Relaxed structures from a DFT study of C on Si's site near the interface of SiO2 on 4H-SiC(1-100)

They can include metastable forms and reference structures, such as a clean host or a free molecule. Learned potentials proposed many of the starting structures, and made any amorphous part.

A periodic cell (C161H8O138Si223, charge +1, net moment 1 μB), relaxed in HSE06:
530
Lattice="12.3112 10.0772 0 -12.3112 10.0772 0 -0.1149 0.7693 25.09" pbc="T T T"
Si -4.684 5.169 0.19
Si 4.533 5.282 0.19
C -4.543 7.075 0.203
C 7.77 7.074 0.211
C -7.7 7.197 0.164
C 1.494 7.186 0.249
C 4.613 7.195 0.164
H -9.269 10.033 0.192
H 3.04 10.031 0.183
Si -4.684 15.246 0.204
Si 4.529 15.361 0.184
Si 1.485 5.296 0.329
Si 1.481 15.373 0.33
C 1.494 17.263 0.254
Si -1.559 5.147 0.366
C -1.566 7.04 0.376
Si -1.564 15.225 0.379
C -1.565 17.116 0.384
Si 3.033 2.789 1.14
C -3.157 4.544 1.14
Si -9.249 7.765 1.14
Si -6.142 7.774 1.062
Si 3.062 7.766 1.135
Si 6.171 7.774 1.062
Si 6.1 12.773 1.148
Si 3.03 12.867 1.132
C -6.233 14.658 1.073
C 6.078 14.658 1.059
Si -3.122 2.699 1.24
Si -0.011 2.65 1.174
C -0.006 4.537 1.188
C 3.041 4.681 1.202
Si -3.095 7.76 1.207
Si -0.029 7.763 1.189
Si 9.218 7.759 1.213
C -9.262 9.634 1.215
C -0.075 9.641 1.209
C 3.047 9.634 1.207
C -6.14 9.659 1.179
C -3.119 9.657 1.199
C 6.173 9.657 1.174
C 9.197 9.655 1.199
Si -0.016 12.729 1.175
Si -6.212 12.773 1.16
C -3.162 14.622 1.158
C -0.01 14.616 1.195
C 3.037 14.759 1.197
Si -0.026 17.839 1.198
C -0.071 19.717 1.214
Si -3.127 12.777 1.251
C 1.535 2.09 2.047
Si -7.714 10.284 2.037
Si 1.502 10.276 2.047
Si 4.597 10.285 2.027
C -7.756 12.184 2.025
C 1.532 12.168 2.041
C 4.554 12.183 2.012
C -1.564 2.082 2.084
Si -10.806 10.273 2.056
Si -4.645 10.271 2.106
Si -1.588 10.267 2.108
Si 7.669 10.27 2.101
Si 10.727 10.265 2.109
C -4.678 12.168 2.092
C -1.567 12.161 2.09
C 7.636 12.166 2.078
Si -6.199 5.222 2.878
Si -3.132 5.216 2.92
Si 6.112 5.222 2.89
C -6.161 7.121 2.861
C -0.028 7.104 2.948
C 3.056 7.143 2.925
C 6.152 7.121 2.863
Si -3.134 15.293 2.939
C 3.057 17.221 2.93
Si -0.028 5.204 2.955
Si 3.05 5.257 2.961
C -3.105 7.112 2.957
Si -0.028 15.282 2.963
Si 3.047 15.334 2.957
C -3.101 17.188 2.964
C -0.023 17.182 2.958
Si -1.569 2.706 3.839
Si 1.516 2.708 3.825
C -4.667 4.598 3.807
C -1.584 4.594 3.82
C 4.589 4.606 3.825
Si -4.649 7.74 3.817
Si -1.566 7.736 3.838
Si 7.667 7.739 3.817
Si -7.704 7.757 3.789
Si 1.51 7.753 3.818
Si 4.606 7.759 3.781
C -10.807 9.639 3.836
C -7.713 9.647 3.819
C 1.5 9.64 3.825
C 4.597 9.646 3.808
Si -7.737 12.792 3.813
Si -4.661 12.788 3.849
Si -1.571 12.785 3.847
Si 1.514 12.789 3.82
Si 4.573 12.793 3.8
Si 7.653 12.788 3.833
C -4.674 14.676 3.833
C -1.586 14.672 3.834
C 4.588 14.683 3.811
Si -1.561 17.811 3.847
Si 1.517 17.828 3.833
C 1.514 4.598 3.851
C -4.644 9.629 3.862
C -1.577 9.624 3.863
C 7.671 9.626 3.856
C 10.739 9.623 3.866
C 1.513 14.678 3.852
Si -0.029 0.186 4.728
C -0.029 2.084 4.714
Si -9.26 10.266 4.708
Si -6.187 10.272 4.721
Si -3.109 10.263 4.742
Si -0.033 10.267 4.721
Si 3.048 10.27 4.692
Si 6.125 10.27 4.706
Si 9.205 10.261 4.739
C -9.263 12.163 4.715
C -6.201 12.168 4.717
C -3.113 12.161 4.733
C -0.029 12.163 4.715
C 3.045 12.163 4.7
C 6.113 12.162 4.693
C 9.201 12.159 4.721
Si -4.657 5.23 5.586
Si -1.584 5.229 5.592
Si 1.494 5.234 5.612
Si 4.59 5.238 5.595
C -7.713 7.129 5.578
C -4.649 7.123 5.595
C -1.573 7.119 5.611
C 1.501 7.125 5.599
C 4.596 7.131 5.573
C 7.668 7.122 5.596
Si -4.661 15.31 5.615
Si -1.579 15.306 5.61
Si 1.507 15.308 5.622
Si 4.589 15.309 5.585
C -1.566 17.195 5.621
C 1.514 17.203 5.618
Si -0.041 2.707 6.48
C -3.112 4.597 6.482
C -0.051 4.598 6.493
C 3.052 4.598 6.499
Si -9.249 7.748 6.488
Si -3.111 7.747 6.491
Si -0.041 7.748 6.492
Si -6.181 7.753 6.478
Si 3.045 7.755 6.452
Si 6.136 7.754 6.461
C -9.259 9.643 6.491
C -6.185 9.645 6.494
C -3.104 9.636 6.511
C -0.036 9.634 6.494
C 3.041 9.637 6.47
C 6.13 9.636 6.478
C 9.212 9.632 6.509
Si -9.271 12.784 6.481
Si -6.188 12.794 6.484
Si -3.106 12.786 6.504
Si -0.037 12.788 6.483
Si 3.042 12.785 6.468
Si 6.122 12.782 6.457
Si 9.205 12.784 6.49
C -6.211 14.683 6.524
C -3.116 14.676 6.505
C -0.044 14.677 6.502
C 3.054 14.676 6.498
C 6.118 14.67 6.467
Si -3.104 17.823 6.496
Si -0.03 17.821 6.508
C -0.031 19.709 6.503
Si 4.585 10.256 7.342
C 4.586 12.15 7.324
C -1.564 2.088 7.394
C 1.492 2.082 7.355
Si -10.806 10.262 7.376
Si -7.722 10.277 7.372
Si -4.643 10.271 7.38
Si -1.564 10.269 7.393
Si 1.5 10.27 7.361
Si 7.67 10.264 7.369
Si 10.75 10.266 7.396
C -7.724 12.194 7.367
C -4.653 12.168 7.375
C -1.562 12.168 7.399
C 1.495 12.161 7.353
C 7.661 12.155 7.351
Si 2.984 5.257 8.245
C -6.169 7.118 8.245
C 3.03 7.127 8.23
C 6.149 7.135 8.233
Si 6.12 15.301 8.232
Si -3.115 5.228 8.258
Si -0.078 5.228 8.265
C -3.11 7.122 8.268
C -0.052 7.119 8.278
Si -6.197 15.344 8.294
Si -3.109 15.309 8.283
Si -0.048 15.304 8.281
Si 3.056 15.301 8.281
C -3.102 17.199 8.276
C -0.037 17.196 8.293
C 3.065 17.198 8.274
Si 1.474 2.691 9.114
C -4.66 4.587 9.096
C 1.469 4.588 9.128
Si -7.687 7.734 9.145
Si 4.603 7.711 9.083
Si 1.492 7.761 9.127
Si 7.676 7.751 9.148
C -7.711 9.625 9.13
C 1.492 9.636 9.139
C 4.585 9.59 9.111
C 7.679 9.628 9.143
Si -7.734 12.809 9.13
Si -4.65 12.793 9.142
Si 1.486 12.776 9.119
Si 4.593 12.776 9.072
Si 7.658 12.775 9.117
C 1.491 14.666 9.148
Si -1.568 2.709 9.178
C -1.596 4.602 9.205
Si -1.592 7.749 9.178
Si -4.644 7.751 9.153
C -10.81 9.63 9.156
C -4.637 9.642 9.151
C -1.558 9.636 9.171
C 10.756 9.636 9.177
Si -1.557 12.79 9.183
C -4.668 14.681 9.153
C -1.582 14.682 9.213
C 4.61 14.666 9.165
Si -1.578 17.824 9.187
Si 1.515 17.819 9.155
C 4.543 4.7 9.321
C -9.27 12.119 9.898
C 3.052 12.118 9.897
C 6.104 12.121 9.95
Si -9.251 10.222 10.007
Si 3.053 10.227 9.982
Si 6.117 10.234 9.981
Si -6.184 10.281 10.005
Si -3.094 10.27 10.044
Si 9.215 10.267 10.042
C 9.193 12.148 10.013
C -6.204 12.187 10.005
C -3.113 12.153 10.017
C -0.018 2.097 10.097
Si -0.028 10.273 10.075
C -0.012 12.174 10.102
Si -0.023 20.345 10.082
C 4.203 5.377 10.617
Si -4.663 5.225 10.841
C 4.551 6.872 10.809
Si 1.45 5.265 10.861
C -7.642 7.111 10.928
C -4.634 7.127 10.933
C 1.491 7.132 10.905
C 7.672 7.121 10.93
Si -4.625 15.317 10.908
Si 1.494 15.308 10.915
C 1.522 17.202 10.932
Si -1.601 5.252 11.006
C -1.609 7.141 10.984
Si -1.558 15.327 11.015
Si 4.654 15.289 10.974
C -1.597 17.225 10.995
C 3.218 4.715 11.535
Si -9.226 12.819 11.556
Si 3.042 12.764 11.596
Si 3.087 7.692 11.718
C 3.079 9.548 11.746
C 6.097 9.587 11.734
Si 6.066 12.733 11.696
C 3.043 14.653 11.732
C -3.191 4.546 11.784
Si 6.144 7.69 11.823
Si -6.136 7.801 11.83
Si -0.049 7.763 11.796
C -9.229 9.573 11.789
C -6.168 9.682 11.763
C -3.078 9.68 11.83
C 9.218 9.683 11.834
Si -3.07 12.743 11.784
Si 9.206 12.743 11.784
Si -6.218 12.769 11.781
C -3.114 14.623 11.818
C 6.212 14.606 11.845
Si -0.023 17.84 11.814
Si 3.114 17.77 11.772
Si -0.006 2.755 11.902
C -0.025 4.647 11.898
Si -3.141 7.807 11.867
C -0.018 9.619 11.868
Si 0.002 12.819 11.919
C -0.021 14.718 11.929
Si -3.138 17.889 11.871
C -0.008 19.713 11.884
C -5.819 14.537 12.069
C 1.653 2.117 12.615
Si 4.581 10.25 12.63
Si -7.715 10.288 12.643
C 1.629 12.107 12.639
C 4.518 12.141 12.572
C -7.793 12.186 12.58
C 7.595 12.157 12.617
C -1.565 2.088 12.7
Si 1.574 10.201 12.668
Si -10.724 10.255 12.674
Si -4.642 10.306 12.667
Si 7.625 10.28 12.65
C -1.553 12.149 12.708
C -4.65 12.167 12.676
Si -1.54 10.281 12.788
Si 10.765 10.293 12.784
O -3.615 4.909 13.139
O 3.361 7 13.189
O -3.372 14.921 13.229
O 3.289 16.99 13.218
Si 3.114 5.406 13.325
O -0.057 7.097 13.291
O -0.068 17.172 13.308
Si 2.998 15.4 13.437
O 6.362 7.421 13.451
O -5.926 7.497 13.455
O -3.34 7.544 13.494
Si 7.151 14.492 13.51
O -3.37 17.604 13.489
Si 0.139 5.506 13.577
Si 0.094 15.577 13.621
H -1.638 2.477 13.725
H -1.633 12.54 13.73
Si -4.886 14.416 13.678
O 2.133 2.577 13.91
O 2.132 12.579 13.92
O 7.302 12.874 13.852
O 1.669 5.254 14.008
H 4.604 9.795 14.032
O -4.8 12.794 13.979
H -7.677 9.862 14.055
Si 3.771 12.837 14.108
Si -8.54 12.883 14.102
O 4.076 4.431 14.19
O -4.689 9.705 14.179
O 1.75 9.678 14.188
O 7.56 9.671 14.16
O -10.565 9.778 14.213
O 1.579 15.318 14.185
Si 7.632 8.048 14.33
Si -4.649 8.08 14.331
O 4.01 14.461 14.299
O -1.475 9.82 14.357
O 10.82 9.838 14.354
O -5.682 5.09 14.842
O -0.807 5.07 14.801
O -0.894 15.161 14.821
O -5.456 15.135 14.973
O -8.115 12.209 15.47
O 4.21 12.155 15.474
Si 1.776 8.982 15.646
Si 1.785 19.106 15.648
O 2.794 7.713 15.732
O 2.816 17.848 15.72
O -4.648 7.812 15.922
O 7.675 7.8 15.928
O 0.249 8.521 15.943
Si -1.114 9.407 15.889
O 0.261 18.623 15.927
Si -1.105 19.503 15.879
O -1.247 3.099 16.449
Si -0.929 4.681 16.369
O -7.226 6.413 16.441
O 5.088 6.387 16.379
Si -0.978 14.74 16.379
Si -6.156 15.24 16.429
Si 6.11 15.233 16.369
O -1.282 13.153 16.453
O -2.346 8.668 16.59
O -2.337 18.768 16.582
O -10.003 10.114 16.74
O 2.31 10.085 16.714
Si -8.308 7.538 16.816
Si 4.008 7.502 16.803
O -0.788 10.682 16.802
O 11.544 10.704 16.784
Si -8.093 12.928 16.921
Si 4.201 12.906 16.91
O 4.643 9.002 17.05
O -6.795 13.855 16.952
O 5.48 13.867 16.958
O 2.984 3.874 17.108
O -2.166 5.441 17.056
O -7.665 9.032 17.078
O 2.948 13.91 17.093
O -2.227 15.487 17.062
O 0.482 4.936 17.156
O -4.869 5.257 17.225
Si -3.792 8.345 17.234
Si 8.537 8.353 17.235
O 0.435 14.988 17.168
O -4.952 15.411 17.442
Si -0.578 2.037 17.469
Si -0.61 12.098 17.479
O 0.97 2.429 17.711
Si 3.616 10.128 17.686
Si -8.696 10.152 17.71
O 0.938 12.485 17.724
Si 1.533 13.986 17.849
Si 1.562 3.93 17.855
O -8.103 11.649 17.911
O 4.2 11.625 17.906
Si -3.496 5.518 17.982
O -4.516 9.627 17.965
O 7.798 9.631 17.959
Si -3.498 15.621 18.057
O 3.308 7.074 18.203
O 3.267 17.199 18.201
O -3.618 7.123 18.318
O -3.556 17.239 18.345
O -1.242 2.137 18.927
O -1.274 12.213 18.938
O -3.418 4.355 19.124
O -9.098 9.605 19.179
O 3.213 9.57 19.151
O -3.378 14.448 19.185
O 1.834 4.325 19.392
O 1.823 14.396 19.381
Si -8.966 8.026 19.547
Si 3.356 7.998 19.537
Si -4.286 10.203 19.502
Si 8.021 10.204 19.498
O -2.718 9.786 19.637
O 9.59 9.796 19.641
O -4.411 11.866 19.784
O 7.89 11.865 19.774
O -7.493 7.775 20.148
O 4.824 7.764 20.154
Si -3.741 13.325 20.334
Si 8.56 13.331 20.3
O 2.091 7.611 20.436
O -0.606 8.165 20.356
O -0.609 18.251 20.361
Si -1.022 2.168 20.531
O -5.3 9.32 20.466
O 7.011 9.314 20.462
Si -1.025 12.239 20.539
O 2.087 17.71 20.452
Si -1.63 9.377 20.754
Si -1.636 19.46 20.76
Si 1.218 4.341 20.886
Si 1.212 14.421 20.876
O 0.202 3.092 21.02
O 0.197 13.172 21.016
O -2.403 2.802 21.076
O 0.413 5.744 21.061
Si 0.629 7.351 21.064
Si -6.204 8.077 21.07
Si 6.113 8.07 21.073
O -0.767 10.722 21.05
O 11.532 10.731 21.057
O -2.401 12.858 21.115
O 0.412 15.828 21.05
Si 0.625 17.435 21.069
O -5.381 6.688 21.255
O 6.938 6.682 21.262
O -4.522 14.261 21.447
O 7.792 14.273 21.416
O 2.439 4.144 21.965
O -2.619 8.976 21.959
O 9.688 8.972 21.963
O 2.432 14.228 21.958
Si -4.511 5.652 22.163
Si -4.51 15.725 22.179
O -3.074 6.431 22.36
O -3.072 16.503 22.371
O -6.828 8.365 22.527
O 5.488 8.36 22.529
O 0.65 7.903 22.57
O 0.641 17.977 22.579
Si -2.933 7.893 23.079
O -9.374 8.983 23.14
O 2.94 8.987 23.14
Si -2.931 17.966 23.086
Si 2.747 4.509 23.511
Si 2.738 14.591 23.504
Si -7.835 8.941 23.625
Si 4.48 8.939 23.623
O -4.993 5.468 23.716
Si 1.41 8.799 23.655
O -11.548 10.303 23.706
O 0.759 10.304 23.704
O -4.994 15.546 23.731
Si 1.408 18.873 23.659
O 4.095 5.419 23.775
O -7.342 10.502 23.762
O 4.975 10.499 23.757
O 4.086 15.503 23.768
O 1.463 5.421 23.926
O -4.304 8.243 23.923
O 8.01 8.239 23.93
O 10.496 10.948 23.918
O -4.665 10.985 23.885
O -1.822 10.952 23.917
O 7.652 10.979 23.883
O 1.453 15.498 23.926
H -1.62 5.498 24.047
O -1.66 8.113 24.062
H -1.635 15.572 24.06
O -1.658 18.189 24.07
Si -0.327 1.038 24.586
O 2.863 3.266 24.588
Si -0.333 11.118 24.582
Si -6.138 11.202 24.577
Si 6.178 11.199 24.571
Si -3.244 11.291 24.625
Si 9.073 11.286 24.623
O 2.858 13.346 24.579
O -0.088 2.654 24.789
O -0.097 12.734 24.788
O -6.351 12.808 24.774
O 5.964 12.805 24.763
O -3.235 12.91 24.842
O 9.085 12.906 24.832
